Relaxed structures from a DFT study of cyclo[CH2CHCHCHCHCH] adsorbed on Ir(111)

They can include metastable forms and reference structures, such as a clean host or a free molecule. Learned potentials proposed many of the starting structures, and made any amorphous part.

A slab (C6H7Ir96), relaxed in rev-vdW-DF2 with the first 64 atoms held:
109
Lattice="10.9144 0 0 -5.4572 9.4522 0 0 0 27.5" pbc="T T F"
Ir 1.364 0.788 6
Ir 4.093 0.788 6
Ir 6.822 0.788 6
Ir 9.55 0.788 6
Ir 0 3.151 6
Ir 2.729 3.151 6
Ir 5.457 3.151 6
Ir 8.186 3.151 6
Ir -1.364 5.514 6
Ir 1.364 5.514 6
Ir 4.093 5.514 6
Ir 6.822 5.514 6
Ir -2.729 7.877 6
Ir 0 7.877 6
Ir 2.729 7.877 6
Ir 5.457 7.877 6
Ir 0 0 8.228
Ir 2.729 0 8.228
Ir 5.457 0 8.228
Ir 8.186 0 8.228
Ir -1.364 2.363 8.228
Ir 1.364 2.363 8.228
Ir 4.093 2.363 8.228
Ir 6.822 2.363 8.228
Ir -2.729 4.726 8.228
Ir 0 4.726 8.228
Ir 2.729 4.726 8.228
Ir 5.457 4.726 8.228
Ir -4.093 7.089 8.228
Ir -1.364 7.089 8.228
Ir 1.364 7.089 8.228
Ir 4.093 7.089 8.228
Ir 0 1.575 10.456
Ir 2.729 1.575 10.456
Ir 5.457 1.575 10.456
Ir 8.186 1.575 10.456
Ir -1.364 3.938 10.456
Ir 1.364 3.938 10.456
Ir 4.093 3.938 10.456
Ir 6.822 3.938 10.456
Ir -2.729 6.301 10.456
Ir 0 6.301 10.456
Ir 2.729 6.301 10.456
Ir 5.457 6.301 10.456
Ir -4.093 8.665 10.456
Ir -1.364 8.665 10.456
Ir 1.364 8.665 10.456
Ir 4.093 8.665 10.456
Ir 1.364 0.788 12.684
Ir 4.093 0.788 12.684
Ir 6.822 0.788 12.684
Ir 9.55 0.788 12.684
Ir 0 3.151 12.684
Ir 2.729 3.151 12.684
Ir 5.457 3.151 12.684
Ir 8.186 3.151 12.684
Ir -1.364 5.514 12.684
Ir 1.364 5.514 12.684
Ir 4.093 5.514 12.684
Ir 6.822 5.514 12.684
Ir -2.729 7.877 12.684
Ir 0 7.877 12.684
Ir 2.729 7.877 12.684
Ir 5.457 7.877 12.684
Ir -0.001 0 14.893
Ir 2.738 0.002 14.89
Ir 5.463 0.012 14.908
Ir 8.184 0.017 14.906
Ir 1.368 2.36 14.899
Ir 4.126 2.35 14.925
Ir 6.824 2.362 14.943
Ir 9.534 2.356 14.906
Ir -0.009 4.715 14.895
Ir 2.743 4.718 14.9
Ir 5.485 4.703 14.925
Ir 8.178 4.715 14.908
Ir -1.361 7.087 14.894
Ir 1.369 7.103 14.895
Ir 4.097 7.088 14.899
Ir 6.825 7.08 14.89
Ir 0.022 1.564 17.077
Ir 2.707 1.561 17.071
Ir 8.22 1.556 17.144
Ir 1.37 3.937 17.077
Ir -1.318 3.955 17.06
Ir 4.07 3.952 17.062
Ir -2.716 6.322 17.073
Ir 0.013 6.294 17.075
Ir 2.733 6.298 17.077
Ir 5.459 6.327 17.071
Ir -1.375 8.643 17.073
Ir 1.373 8.616 17.06
Ir -4.084 8.659 17.076
Ir 4.114 8.651 17.077
Ir 5.421 1.55 17.263
Ir 6.825 3.983 17.263
C 7.748 1.828 19.21
C 6.446 1.139 19.258
C 7.694 3.3 19.257
C 5.209 1.843 19.402
C 6.467 4.02 19.402
H 6.472 0.067 19.487
H 4.316 3.811 19.531
H 8.636 3.813 19.487
H 4.352 1.26 19.755
H 8.555 1.362 19.79
H 6.543 5.053 19.755
C 5.236 3.279 19.862
H 5.203 3.298 20.974

A slab (C6H7Ir96), relaxed in rev-vdW-DF2 with the first 64 atoms held:
109
Lattice="10.9144 0 0 -5.4572 9.4522 0 0 0 27.5" pbc="T T F"
Ir 1.364 0.788 6
Ir 4.093 0.788 6
Ir 6.822 0.788 6
Ir 9.55 0.788 6
Ir 0 3.151 6
Ir 2.729 3.151 6
Ir 5.457 3.151 6
Ir 8.186 3.151 6
Ir -1.364 5.514 6
Ir 1.364 5.514 6
Ir 4.093 5.514 6
Ir 6.822 5.514 6
Ir -2.729 7.877 6
Ir 0 7.877 6
Ir 2.729 7.877 6
Ir 5.457 7.877 6
Ir 0 0 8.228
Ir 2.729 0 8.228
Ir 5.457 0 8.228
Ir 8.186 0 8.228
Ir -1.364 2.363 8.228
Ir 1.364 2.363 8.228
Ir 4.093 2.363 8.228
Ir 6.822 2.363 8.228
Ir -2.729 4.726 8.228
Ir 0 4.726 8.228
Ir 2.729 4.726 8.228
Ir 5.457 4.726 8.228
Ir -4.093 7.089 8.228
Ir -1.364 7.089 8.228
Ir 1.364 7.089 8.228
Ir 4.093 7.089 8.228
Ir 0 1.575 10.456
Ir 2.729 1.575 10.456
Ir 5.457 1.575 10.456
Ir 8.186 1.575 10.456
Ir -1.364 3.938 10.456
Ir 1.364 3.938 10.456
Ir 4.093 3.938 10.456
Ir 6.822 3.938 10.456
Ir -2.729 6.301 10.456
Ir 0 6.301 10.456
Ir 2.729 6.301 10.456
Ir 5.457 6.301 10.456
Ir -4.093 8.665 10.456
Ir -1.364 8.665 10.456
Ir 1.364 8.665 10.456
Ir 4.093 8.665 10.456
Ir 1.364 0.788 12.684
Ir 4.093 0.788 12.684
Ir 6.822 0.788 12.684
Ir 9.55 0.788 12.684
Ir 0 3.151 12.684
Ir 2.729 3.151 12.684
Ir 5.457 3.151 12.684
Ir 8.186 3.151 12.684
Ir -1.364 5.514 12.684
Ir 1.364 5.514 12.684
Ir 4.093 5.514 12.684
Ir 6.822 5.514 12.684
Ir -2.729 7.877 12.684
Ir 0 7.877 12.684
Ir 2.729 7.877 12.684
Ir 5.457 7.877 12.684
Ir 8.197 0.007 14.922
Ir 9.554 2.338 14.933
Ir 1.37 2.35 14.893
Ir 4.103 2.356 14.894
Ir 6.848 2.351 14.917
Ir -2.723 4.723 14.904
Ir 0.001 4.716 14.895
Ir 2.74 4.72 14.888
Ir 5.472 4.729 14.9
Ir -4.094 7.109 14.911
Ir -1.366 7.088 14.895
Ir 1.375 7.09 14.892
Ir 4.105 7.106 14.915
Ir -2.747 9.441 14.908
Ir 0.004 9.45 14.903
Ir 5.451 9.448 14.927
Ir 0.066 1.62 17.101
Ir 2.787 1.584 17.059
Ir 5.476 1.568 17.08
Ir 4.112 3.928 17.079
Ir 6.846 3.927 17.082
Ir -1.356 3.966 17.076
Ir 1.387 3.951 17.066
Ir 5.481 6.25 17.065
Ir -2.718 6.306 17.087
Ir 0.009 6.291 17.081
Ir 2.727 6.262 17.062
Ir 1.316 8.642 17.062
Ir -1.367 8.654 17.083
Ir 8.221 1.571 17.22
Ir 4.062 8.586 17.195
Ir -4.092 8.692 17.236
C 0.294 1.315 19.187
C -4.913 9.286 19.211
C 8.696 1.1 19.286
C 4.76 8.492 19.277
C 3.453 9.085 19.258
H 1.17 1.876 19.544
H 4.846 7.459 19.628
H 2.615 8.448 19.563
H 7.768 1.369 19.812
H -1.074 2.894 19.758
C -0.991 1.8 19.854
H -4.101 8.933 19.866
H 9.977 1.575 20.945
